Relaxed structures: amorphous SiO2/HfO2 with an oxide layer of 75% Ce and 25% La

Each slab has the added oxide between SiO2 below and HfO2 above. Learned potentials melted, quenched and relaxed it. DFT then relaxed only its middle, for up to 12 steps.

A slab (Ce6Hf24La2O111Si24), relaxed in r2SCAN:
167
Lattice="10.5 0 0 0 10.5 0 0 0 30" pbc="T T F"
O 7.251 0.693 5.474
O 0.292 7.362 5.505
O 4.544 0.043 5.558
O 1.915 9.595 5.63
O 9.718 9.804 5.59
O 3.735 7.748 5.699
O 5.562 2.706 5.948
O 0.119 4.393 5.923
Si 5.759 1.071 6.111
Si 0.486 8.895 6.074
Si 3.477 9.357 6.08
Si 8.717 0.44 6.206
O 9.642 1.796 6.204
O 4.323 5.068 6.204
Si 0.344 5.976 6.401
Si 3.5 6.407 6.661
Si 5.507 4.121 6.82
Si 10.071 3.192 6.917
O 1.92 6.02 6.879
O 6.832 5.11 6.951
O 9.479 6.137 7.331
O 5.866 0.78 7.707
O 8.721 3.647 7.681
O 0.529 8.757 7.709
O 3.595 9.379 7.708
O 8.28 10.356 7.677
Si 8.234 5.179 7.818
O 0.654 3.058 8.133
O 4.152 6.838 8.088
O 6.113 8.684 8.094
O 5.189 3.599 8.328
Si 6.819 10.139 8.361
Si 4.563 8.34 8.512
O 0.574 0.648 8.704
Si 0.458 9.596 9.081
O 7.825 5.727 9.268
Si 0.409 2.094 9.402
O 9.379 2.041 9.873
Si 5.399 3.321 9.896
O 6.714 2.392 10.032
O 9.764 8.979 10.025
O 1.802 9.312 9.98
O 6.842 10.163 9.982
O 4.544 8.809 10.071
O 1.419 2.547 10.577
O 4.042 2.854 10.653
O 5.819 4.723 10.706
Si 7.4 5.229 10.729
Si 8.154 2.469 10.798
Si 5.642 9.646 10.996
O 8.365 4.035 11.173
Si 2.74 2.262 11.487
Si 1.988 9.773 11.523
Si 10.069 8.697 11.614
O 2.746 0.665 11.686
O 7.555 6.353 11.82
O 5.194 0.32 11.942
O 0.469 7.367 11.956
O 6.112 8.466 12.023
O 0.458 9.98 12.091
O 8.223 1.642 12.151
O 2.683 8.653 12.442
O 8.724 8.605 12.479
Si 7.377 7.733 12.62
O 2.827 2.867 12.985
O 2.699 6.062 12.99
Si 1.787 7.365 13.004
La 4.486 4.6 13.139
O 6.134 2.92 13.281
Si 7.516 2.142 13.532
La 4.605 0.504 14.148
O 7.14 0.681 14.197
O 7.185 7.352 14.16
O 8.584 2.905 14.465
O 1.123 7.731 14.47
O 3.843 8.824 14.909
O 5.148 5.434 15.225
Ce 9.246 7.28 15.394
O 8.783 9.415 15.472
O 2.376 0.504 15.604
O 4.402 2.479 15.605
Si 7.58 10.462 15.614
Ce 2.067 2.642 15.69
Ce 5.479 7.624 15.747
O 9.502 5.24 15.934
O 6.144 9.78 15.965
Ce 2.132 8.847 16.232
Hf 8.836 3.416 16.356
O 2.859 4.279 16.488
O 7.883 1.213 16.602
Hf 4.951 4.08 16.704
O 0.128 2.379 16.786
O 6.919 3.636 16.945
O 7.299 7.066 16.866
O 0.103 7.873 16.936
O 3.755 7.486 17.097
O 5.221 5.515 18.548
Ce 7.029 1.672 18.575
O 4.952 2.966 18.566
O 8.902 2.976 18.56
O 1.854 0.44 18.729
O 1.942 2.947 18.744
O 1.967 8.303 18.67
O 5.075 0.383 18.788
O 9.062 0.423 18.805
O 8.802 5.528 18.778
Hf 7.091 6.696 18.826
Hf 0.139 1.789 18.862
O 1.949 5.72 18.924
Ce 0.066 6.959 18.932
Hf 3.598 7.014 19.104
Hf 3.483 1.708 19.246
O 5.592 8.018 19.257
O 8.387 8.108 19.362
O 7.005 3.098 20.328
Hf 8.807 4.226 20.299
Hf 1.826 4.295 20.333
Hf 5.275 4.283 20.297
Hf 1.815 9.585 20.3
Hf 5.209 9.631 20.349
O 0.065 3.127 20.422
Hf 8.981 9.715 20.357
O 0.147 8.463 20.523
O 3.519 8.426 20.596
O 7.065 0.073 20.695
O 3.581 3.114 20.706
O 6.997 5.641 20.72
O 3.533 0.427 20.836
O 0.175 0.482 20.786
O 0.057 5.592 20.803
O 3.691 5.664 20.777
O 1.834 4.485 22.459
O 5.333 4.483 22.457
O 8.83 4.486 22.46
O 1.835 9.736 22.456
O 5.332 9.732 22.457
O 8.831 9.735 22.454
O 1.832 7.01 22.65
O 1.834 1.762 22.652
O 5.332 1.759 22.652
O 8.832 1.761 22.651
O 5.332 7.008 22.651
O 8.832 7.01 22.651
Hf 0.082 0.648 22.939
Hf 3.582 0.645 22.943
Hf 7.082 0.645 22.942
Hf 0.081 5.896 22.943
Hf 3.581 5.894 22.94
Hf 7.081 5.894 22.942
Hf 1.834 3.23 24.043
Hf 5.333 3.229 24.041
Hf 8.833 3.23 24.042
Hf 1.833 8.481 24.039
Hf 5.333 8.478 24.041
Hf 8.833 8.481 24.038
O 0.082 4.524 24.415
O 3.583 4.521 24.413
O 7.08 4.521 24.415
O 0.081 9.774 24.408
O 3.582 9.771 24.415
O 7.083 9.771 24.413
O 0.082 2.082 24.467
O 3.582 2.08 24.469
O 7.083 2.08 24.468
O 0.082 7.333 24.466
O 3.581 7.33 24.465
O 7.082 7.33 24.467

A slab (Ce6Hf24La2O111Si24), relaxed in r2SCAN:
167
Lattice="10.5 0 0 0 10.5 0 0 0 30" pbc="T T F"
O 6.674 5.241 5.496
O 9.338 4.465 5.637
O 5.724 2.921 5.74
O 8.583 6.984 5.726
O 5.652 0.36 5.87
O 0.932 2.723 6.013
O 3.814 4.537 5.951
O 0.122 8.522 5.968
O 7.84 9.416 5.964
Si 8.158 5.497 6.125
O 5.369 8.294 6.116
O 1.144 0.239 6.21
Si 5.435 4.437 6.195
O 3.397 1.702 6.303
O 3.029 6.829 6.332
Si 9.041 8.372 6.382
Si 5.002 1.686 6.486
Si 6.322 9.556 6.53
Si 0.051 3.935 6.59
Si 1.845 1.586 6.713
O 1.177 5.092 6.813
Si 1.333 9.261 6.814
Si 2.759 5.348 6.914
Si 4.019 7.942 6.948
O 2.973 9.179 6.857
O 5.596 4.886 7.757
O 8.157 5.403 7.753
O 5.412 1.902 8.031
O 9.838 3.473 7.985
O 8.956 8.503 8.004
O 6.14 9.698 8.148
O 1.737 1.59 8.333
O 4.577 7.365 8.384
O 0.969 8.95 8.371
O 3.217 5.222 8.496
Si 8.679 4.283 8.803
Si 4.744 5.787 8.81
Si 9.995 9.21 9.016
O 9.903 0.354 9.066
O 7.448 3.324 9.262
Si 6.205 2.284 9.397
Si 0.711 1.245 9.584
Si 6.194 9.864 9.743
O 6.687 0.886 10.045
O 9.217 5.036 10.129
O 5.511 5.653 10.191
O 7.215 8.837 10.428
O 4.745 9.583 10.417
O 1.633 0.247 10.5
O 5.317 3.055 10.544
O 9.774 8.596 10.499
O 0.143 2.375 10.572
Si 5.713 4.449 11.256
Si 8.431 8.474 11.423
Si 8.663 5.359 11.602
O 8.277 6.899 11.832
O 7.24 4.537 11.867
Si 4.392 9.038 11.9
O 4.398 7.405 11.958
Si 1.725 10.492 12.081
O 2.922 9.466 12.353
O 4.734 4.831 12.475
O 0.368 9.854 12.692
La 10.221 2.501 12.799
O 9.629 4.9 12.818
O 8.338 9.274 12.816
O 1.851 1.368 12.933
O 5.449 9.588 12.982
Si 4.559 6.309 13.123
O 3.915 2.151 14.126
O 5.832 6.675 14.108
O 3.378 6.289 14.207
O 8.215 2.784 14.322
Ce 9.908 9.468 14.517
La 7.73 5.25 14.686
Ce 6.49 8.934 14.669
O 1.252 3.479 14.802
O 0.056 1.12 14.881
Ce 1.259 5.788 14.858
O 0.641 7.682 14.874
Hf 2.219 1.507 15.025
O 8.182 7.871 15.108
O 7.937 0.151 15.218
O 5.193 4.314 15.317
Si 7.608 1.728 15.386
Si 4.728 2.776 15.35
O 6.014 1.802 15.591
O 2.364 10.086 15.762
O 9.807 5.105 15.902
O 4.68 8.278 15.999
Hf 4.672 6.234 16.127
O 3.604 2.448 16.508
Ce 10.393 3.108 16.567
O 2.73 5.77 16.574
O 8.25 2.248 16.799
O 6.654 5.806 16.773
O 1.343 1.68 17.15
Ce 2.949 9.052 17.423
O 4.203 7.068 18.227
O 1.363 4.092 18.309
O 1.53 7.503 18.291
Hf 2.799 2.378 18.429
O 3.683 0.453 18.492
O 9.291 3.857 18.501
Ce 7.891 5.885 18.538
O 6.683 7.877 18.497
O 9.271 0.419 18.605
O 3.914 4.117 18.559
O 9.242 7.74 18.598
Hf 2.583 5.779 18.697
Hf 8.019 2.153 18.805
O 6.653 0.64 18.901
O 6.667 3.534 19.067
Hf 7.883 9.351 19.132
O 1.203 9.457 19.837
Hf 0.215 7.676 19.948
O 1.274 2.168 19.955
Hf 0.087 4.076 20.048
Hf 5.278 7.554 20.013
Hf 5 0.308 20.067
Hf 0.107 0.524 20.125
Hf 5.15 4.183 20.11
O 1.183 5.817 20.213
O 6.385 5.85 20.151
O 4.198 2.24 20.431
O 9.139 2.269 20.549
O 9.191 5.684 20.464
O 3.858 5.841 20.514
O 3.928 9.13 20.465
O 6.44 9.261 20.53
O 9.234 9.278 20.631
O 5.108 0.496 22.184
O 10.36 0.505 22.188
O 5.102 4 22.179
O 10.354 4.014 22.185
O 5.11 7.495 22.187
O 10.362 7.519 22.196
O 2.579 0.503 22.381
O 7.829 0.504 22.384
O 2.573 4.003 22.372
O 7.826 4.009 22.379
O 2.58 7.506 22.384
O 7.832 7.508 22.391
Hf 3.69 2.254 22.661
Hf 8.939 2.258 22.665
Hf 3.693 5.752 22.662
Hf 8.944 5.758 22.675
Hf 3.695 9.253 22.667
Hf 8.948 9.258 22.679
Hf 1.106 0.507 23.773
Hf 6.355 0.501 23.772
Hf 1.105 4.006 23.768
Hf 6.351 4.002 23.767
Hf 1.111 7.508 23.779
Hf 6.356 7.5 23.775
O 5.054 2.253 24.137
O 10.305 2.265 24.139
O 5.058 5.745 24.14
O 10.313 5.762 24.148
O 5.059 9.249 24.145
O 2.249 2.257 24.191
O 7.496 2.254 24.19
O 2.255 5.752 24.19
O 7.501 5.751 24.2
O 2.255 9.258 24.196
O 7.501 9.254 24.201
O 10.311 9.266 24.159

A slab (Ce6Hf24La2O111Si24), relaxed in r2SCAN:
167
Lattice="10.5 0 0 0 10.5 0 0 0 30" pbc="T T F"
O 9.456 5.36 5.5
O 6.75 5.894 5.522
O 4.896 7.964 5.496
O 4.37 0.25 5.796
O 0.571 7.324 5.796
O 1.628 4.806 5.882
O 2.514 9.02 5.898
O 4.18 5.397 5.954
Si 5.356 6.507 6.115
O 3.513 2.834 6.241
Si 0.357 5.767 6.235
Si 4.083 9.208 6.22
O 6.089 2.103 6.263
Si 8.049 5.33 6.327
O 0.042 10.028 6.25
Si 1.043 8.726 6.457
Si 4.574 1.642 6.614
Si 3.06 4.377 6.555
O 7.927 3.803 6.835
O 8.487 1.21 7.032
Si 7.349 2.369 7.244
Si 9.803 0.37 7.454
O 8.207 6.273 7.647
O 5.62 6.753 7.698
O 4.476 9.098 7.801
O 0.142 5.611 7.856
O 1.114 8.47 8.049
O 4.504 1.344 8.219
O 0.369 1.413 8.159
O 2.906 4.525 8.178
Si 4.758 7.742 8.635
O 9.441 9.755 8.583
O 6.78 2.412 8.78
Si 9.351 6.058 8.761
O 3.315 7.041 8.801
Si 0.017 8.71 9.207
Si 5.646 1.39 9.367
Si 2.901 5.579 9.414
O 9.587 7.452 9.488
Si 0.846 1.833 9.638
O 6.416 0.002 9.663
O 2.448 1.826 9.79
O 9.243 5.067 10.008
O 5.521 8.096 10.019
O 0.364 3.257 10.075
O 1.472 5.63 10.165
O 4.008 5.121 10.54
O 0.798 8.855 10.608
O 4.819 1.766 10.728
Si 0.207 4.719 10.663
O 0.272 0.818 10.762
Si 6.307 9.318 10.776
Si 3.271 1.49 11.136
O 7.732 8.887 11.415
Si 1.075 10.137 11.521
O 2.699 10.454 11.566
Si 4.494 5.457 12.042
O 5.425 9.944 12.013
O 0.141 4.876 12.236
O 6.082 5.082 12.258
O 2.818 2.187 12.512
O 4.299 7.019 12.452
O 8.247 6.67 13.042
O 0.551 10 13.028
O 3.604 4.689 13.181
Ce 8.739 8.991 13.325
O 7.56 0.281 13.449
Si 7.14 5.546 13.4
Si 6.014 10.278 13.496
Hf 9.997 5.522 13.941
O 8.195 4.4 13.967
Ce 2.449 0.747 14.112
O 6.191 8.806 14.179
O 4.939 0.747 14.262
O 10.257 7.45 14.416
Ce 4.486 7.433 14.515
Si 2.94 4.287 14.597
O 1.298 4.408 14.661
O 6.343 6 14.763
O 3.123 9.301 14.899
O 0.63 1.445 15.193
O 3.305 2.811 15.154
O 6.093 3.247 15.637
O 3.503 5.423 15.647
O 8.641 9.403 15.814
O 9.685 5.149 16.004
Hf 4.989 1.746 16.13
Ce 7.608 4.422 16.25
Ce 0.458 2.987 16.389
O 2.05 7.462 16.367
O 6.422 0.404 16.641
O 3.097 0.778 16.645
O 4.838 8.004 16.598
La 10.236 7.776 16.68
Hf 3.076 9.158 16.989
Si 7.68 9.971 16.977
O 8.69 2.832 17.391
Hf 2.702 5.911 17.487
O 1.914 4.01 17.626
O 7.38 8.664 17.987
O 1.228 9.444 17.974
O 4.688 2.521 18.074
O 8.559 0.182 18.209
O 7.601 5.775 18.203
O 4.508 5.243 18.28
O 0.79 6.261 18.321
Ce 5.785 7.144 18.374
O 4.118 10.175 18.604
Hf 3.093 1.478 18.672
O 1.012 1.615 18.701
O 3.558 7.646 18.694
Hf 8.138 1.935 19.211
O 6.675 3.343 19.599
Hf 4.796 4.041 19.788
O 9.771 8.659 19.841
Hf 0.675 10.273 19.761
La 0.972 3.842 19.93
O 9.203 3.392 20.033
Hf 7.917 4.952 20.017
Hf 7.776 9.52 19.969
O 3.13 3.015 20.075
Hf 0.742 7.15 20.065
O 6.72 0.687 20.192
O 5.938 8.498 20.177
Hf 3.89 9.106 20.217
O 1.971 8.633 20.439
O 2.61 0.468 20.479
O 9.423 0.686 20.499
O 6.027 5.717 20.482
O 2.284 5.857 20.533
O 9.604 5.979 20.563
O 0.785 4.609 22.147
O 4.292 4.61 22.149
O 0.785 9.859 22.147
O 4.295 9.859 22.148
O 7.786 4.606 22.151
O 7.786 9.857 22.151
O 0.784 1.882 22.34
O 4.287 1.884 22.342
O 7.784 1.882 22.348
O 0.787 7.133 22.339
O 4.289 7.134 22.343
O 7.787 7.133 22.345
Hf 2.537 0.77 22.631
Hf 6.036 0.766 22.636
Hf 9.534 0.767 22.634
Hf 2.537 6.02 22.631
Hf 6.038 6.017 22.635
Hf 9.536 6.018 22.633
Hf 0.786 3.353 23.729
Hf 4.287 3.353 23.732
Hf 7.785 3.353 23.734
Hf 0.788 8.603 23.73
Hf 4.29 8.603 23.732
Hf 7.789 8.602 23.734
O 2.535 4.646 24.101
O 6.036 4.644 24.108
O 9.535 4.645 24.105
O 2.538 9.896 24.1
O 6.037 9.893 24.11
O 9.537 9.895 24.107
O 2.535 2.206 24.155
O 6.034 2.203 24.162
O 9.537 2.205 24.159
O 2.538 7.456 24.157
O 6.038 7.452 24.161
O 9.54 7.455 24.157

A slab (Ce6Hf24La2O111Si24), relaxed in r2SCAN:
167
Lattice="10.5 0 0 0 10.5 0 0 0 30" pbc="T T F"
O 3.771 7.743 5.453
O 9.585 5.311 5.557
O 9.933 0.17 5.731
O 9.465 2.635 5.68
O 1.26 6.575 5.73
O 5.697 9.625 5.734
O 1.648 9.165 5.831
O 7.476 1.032 6.094
Si 2.315 7.725 6.15
O 9.752 8.157 6.11
O 6.062 6.858 6.224
Si 5.131 8.196 6.24
Si 10.224 6.617 6.295
Si 9.016 1.282 6.448
O 4.958 1.707 6.431
Si 0.182 9.459 6.447
Si 9.757 3.975 6.485
Si 6.038 0.501 6.557
O 5.662 4.224 6.799
O 0.708 3.971 7.202
Si 4.71 3.021 7.369
O 3.136 3.356 7.397
Si 5.891 5.716 7.399
O 8.655 4.036 7.674
O 2.402 7.455 7.76
O 4.741 8.423 7.811
O 9.818 6.382 7.866
O 0.458 9.829 8.023
O 6.136 0.165 8.117
O 9.345 1.273 8.068
Si 1.774 3.389 8.267
O 4.539 5.926 8.29
O 7.151 5.95 8.387
Si 8.667 5.42 8.507
Si 3.788 7.325 8.567
O 1.317 1.88 8.698
Si 0.189 0.711 8.857
O 5.104 2.772 8.913
O 1.917 4.33 9.579
Si 6.385 10.306 9.663
O 7.165 8.86 9.875
O 9.216 5.127 9.976
O 3.534 7.733 10.085
O 4.926 10.044 10.323
O 10.436 0.315 10.39
O 7.176 0.922 10.515
Ce 0.674 6.256 10.547
O 2.42 10.104 10.69
La 4.465 3.82 10.762
Si 3.719 9.184 10.886
O 0.64 8.315 11.187
Si 7.417 8.198 11.342
Si 0.93 9.893 11.314
O 8.535 7.068 11.443
O 6.616 3.818 11.698
O 2.544 5.586 11.845
O 6.06 7.393 11.927
O 0.019 5.158 12.148
O 3.229 2.527 12.326
O 9.358 2.769 12.348
Ce 8.215 4.942 12.317
O 3.871 8.735 12.421
O 7.689 9.403 12.419
Ce 7.6 1.391 12.555
O 0.873 0.162 12.735
Ce 0.981 3.294 12.766
O 5.508 1.267 12.915
Si 4.985 7.779 13.116
Si 2.696 5.934 13.439
Si 4.095 1.766 13.533
O 4.239 6.432 13.645
O 3.181 0.488 14.044
O 1.679 7.079 13.985
O 9.806 8.164 14.045
Si 1.553 0.514 14.192
O 2.296 4.579 14.232
O 5.736 8.528 14.322
Hf 7.91 8.584 14.34
O 7.991 4.082 14.401
O 1.17 2.09 14.464
O 8.177 0.363 14.636
O 10.061 5.554 14.63
O 7.689 6.59 14.69
Si 0.229 7.046 14.715
O 4.38 2.772 14.751
Si 8.537 5.316 15.289
O 0.884 10.103 15.28
Si 8.051 0.189 16.27
Ce 3.087 3.516 16.289
O 0.285 7.332 16.337
O 7.664 9.077 16.268
O 2.932 8.71 16.53
La 5.082 9.146 16.633
O 6.7 0.868 16.882
O 8.786 5.276 16.882
O 2.859 1.621 16.984
Hf 1.166 9.135 16.951
O 9.351 0.446 17.196
O 3.614 5.273 17.297
Hf 9.926 6.273 18.211
O 1.211 5.2 18.544
O 4.525 7.703 18.506
O 1.224 10.427 18.546
O 4.628 0.085 18.568
O 8.7 7.73 18.604
O 1.19 7.774 18.648
O 4.662 2.644 18.727
Hf 6.325 1.343 18.832
O 8.184 2.329 18.847
O 1.114 2.492 18.787
Hf 2.883 6.437 18.777
Hf 2.922 1.236 19.015
Hf 9.985 1.246 18.979
O 6.945 10.142 19.668
O 9.614 4.954 19.813
O 6.457 4.801 20.016
Hf 1.139 3.905 20.184
O 3.12 5.005 20.189
Ce 4.771 8.956 20.208
O 9.822 10.194 20.208
Hf 8.105 3.747 20.323
Hf 4.774 3.838 20.345
Hf 8.287 8.69 20.262
Hf 1.159 9.01 20.32
O 2.843 10.246 20.447
O 2.887 2.503 20.709
O 2.851 7.644 20.693
O 6.364 2.318 20.766
O 9.989 2.525 20.757
O 6.54 7.753 20.826
O 10.068 7.709 20.864
O 1.202 3.608 22.422
O 4.708 3.607 22.415
O 8.207 3.608 22.418
O 1.208 8.858 22.432
O 4.709 8.859 22.432
O 8.211 8.862 22.433
O 1.207 1.081 22.619
O 4.707 1.079 22.618
O 8.207 1.08 22.626
O 1.209 6.333 22.619
O 4.708 6.333 22.615
O 8.208 6.335 22.62
Hf 2.957 2.197 22.902
Hf 6.457 2.196 22.904
Hf 9.956 2.198 22.907
Hf 2.959 7.45 22.913
Hf 6.458 7.45 22.912
Hf 9.959 7.451 22.914
Hf 1.207 4.861 24.006
Hf 4.707 4.86 24
Hf 8.206 4.86 24.004
Hf 1.207 10.115 24.014
Hf 4.707 10.114 24.015
Hf 8.207 10.112 24.018
O 2.957 0.764 24.436
O 6.454 0.761 24.439
O 9.958 0.763 24.44
O 2.958 3.568 24.371
O 6.456 3.566 24.373
O 9.954 3.568 24.379
O 2.959 6.008 24.433
O 6.455 6.007 24.433
O 9.957 6.008 24.434
O 2.957 8.82 24.386
O 6.459 8.818 24.388
O 9.96 8.82 24.389

A slab (Ce6Hf24La2O111Si24), relaxed in r2SCAN:
167
Lattice="10.5 0 0 0 10.5 0 0 0 30" pbc="T T F"
O 0.125 0.099 5.427
O 0.422 7.996 5.485
O 2.744 9.601 5.634
O 8.546 9.056 5.731
O 8.246 1.367 5.851
Si 1.164 9.407 5.893
O 7.656 3.997 6.036
O 8.871 6.288 5.994
Si 9.131 0.048 6.134
Si 9.46 7.758 6.215
O 4.395 0.877 6.584
O 6.388 6.367 6.571
O 4.925 8.612 6.649
Si 7.792 2.586 6.841
Si 7.702 5.45 6.77
Si 3.871 9.848 6.819
O 3.899 6.18 7.291
Si 5.206 7.167 7.332
O 3.931 3.467 7.395
O 6.352 2.299 7.495
O 1.158 9.436 7.504
Si 4.771 2.083 7.627
O 9.299 10.493 7.763
O 9.624 7.905 7.85
O 8.867 2.793 8.052
Si 3.706 4.853 8.227
Si 10.282 9.322 8.311
O 7.91 5.144 8.376
O 3.472 9.816 8.407
O 2.251 5.004 8.926
O 5.641 7.363 8.897
O 4.45 1.598 9.14
Si 8.786 3.986 9.163
O 10.294 4.373 9.55
O 4.73 5.017 9.503
O 0.603 6.878 9.585
Si 3.951 0.162 9.689
Si 1.014 5.362 9.869
O 0.008 9.364 9.905
Si 5.474 6.324 10.14
O 5.118 9.808 10.418
O 8.023 3.59 10.538
Si 0.266 7.99 10.731
O 2.826 0.426 10.849
O 6.702 5.746 11.006
O 4.74 7.306 11.212
O 1.413 5.311 11.471
O 1.723 7.977 11.559
Si 7.267 4.408 11.731
O 9.581 7.52 11.676
Si 5.094 8.8 11.688
Si 3.36 0.371 12.387
O 6.123 3.447 12.392
Si 1.878 6.567 12.405
O 4.755 1.199 12.451
O 6.435 9.022 12.556
O 3.868 9.316 12.702
O 8.18 4.831 12.992
O 3.297 6.196 13.063
Si 5.121 2.545 13.296
O 10.434 9.847 13.328
O 2.343 0.683 13.581
O 3.748 3.272 13.669
O 0.986 6.965 13.707
O 10.252 2.249 13.775
La 9.11 6.875 13.763
Si 10.051 0.702 14.136
Ce 1.669 9.069 14.452
Ce 6.462 9.949 14.493
O 5.974 1.926 14.564
O 8.497 0.531 14.722
Si 3.535 6.064 14.675
Ce 1.879 2.976 14.779
O 5.135 5.73 14.818
O 6.985 7.761 14.877
La 8.032 3.388 15.055
O 9.881 5.059 15.312
O 3.355 7.565 15.333
O 2.478 5.076 15.378
O 0.372 0.451 15.558
Si 6.263 6.532 15.676
O 4.776 9.953 15.741
O 0.11 8.071 15.896
O 7.378 5.489 16.18
O 3.138 2.236 16.343
O 0.939 3.329 16.732
Hf 9.171 0.429 16.837
O 2.173 9.331 16.821
Ce 4.998 1.467 17.029
O 8.944 2.343 16.969
O 5.577 7.122 17.031
O 7.283 10.236 16.988
O 6.499 2.894 17.098
Hf 4.066 8.511 17.14
Ce 0.144 5.372 17.153
Si 0.761 8.627 17.282
O 10.27 9.664 18.016
O 1.197 7.38 18.218
Hf 2.132 2.766 18.299
O 9.117 6.933 18.369
O 5.072 9.693 18.459
O 3.438 1.168 18.597
O 3.627 4.053 18.571
O 8.864 4.386 18.635
Ce 7.125 5.92 18.63
Hf 7.732 2.666 18.772
O 8.676 0.783 18.926
O 3.644 7.645 18.911
O 0.951 4.337 19.085
Hf 7.052 9.983 19.159
O 6.114 1.365 19.318
O 7.006 7.986 19.424
O 0.939 1.65 19.563
O 6.354 3.961 19.555
Hf 1.977 7.612 20.144
Hf 9.373 7.721 20.231
Hf 4.377 0.668 20.301
Hf 4.481 4.414 20.282
O 5.634 6.126 20.303
Hf 10.157 0.485 20.356
Hf 9.945 4.485 20.389
Hf 5.04 8.011 20.409
O 0.545 9.099 20.423
O 0.417 6.391 20.567
O 8.87 2.649 20.712
O 8.461 5.955 20.821
O 3.276 9.371 20.811
O 8.535 9.569 20.77
O 3.631 2.54 20.859
O 3.163 6.08 20.884
O 5.878 9.799 20.854
O 4.515 0.79 22.464
O 9.768 0.792 22.476
O 4.516 4.297 22.469
O 9.767 4.294 22.477
O 4.515 7.79 22.466
O 9.768 7.788 22.476
O 1.988 0.79 22.662
O 7.24 0.791 22.666
O 1.986 4.294 22.657
O 7.241 4.292 22.666
O 1.985 7.788 22.663
O 7.239 7.792 22.669
Hf 3.105 2.543 22.944
Hf 3.106 6.041 22.949
Hf 3.103 9.539 22.946
Hf 8.358 2.541 22.957
Hf 8.357 6.043 22.96
Hf 8.355 9.542 22.958
Hf 0.523 0.79 24.057
Hf 5.766 0.79 24.051
Hf 0.523 4.291 24.058
Hf 5.769 4.292 24.054
Hf 0.521 7.789 24.061
Hf 5.765 7.791 24.055
O 4.473 2.542 24.418
O 9.727 2.541 24.431
O 9.725 6.047 24.437
O 4.471 6.05 24.427
O 4.472 9.543 24.419
O 9.728 9.543 24.43
O 1.67 2.544 24.474
O 6.914 2.541 24.478
O 1.67 6.037 24.48
O 6.913 6.04 24.482
O 1.671 9.538 24.479
O 6.914 9.542 24.482
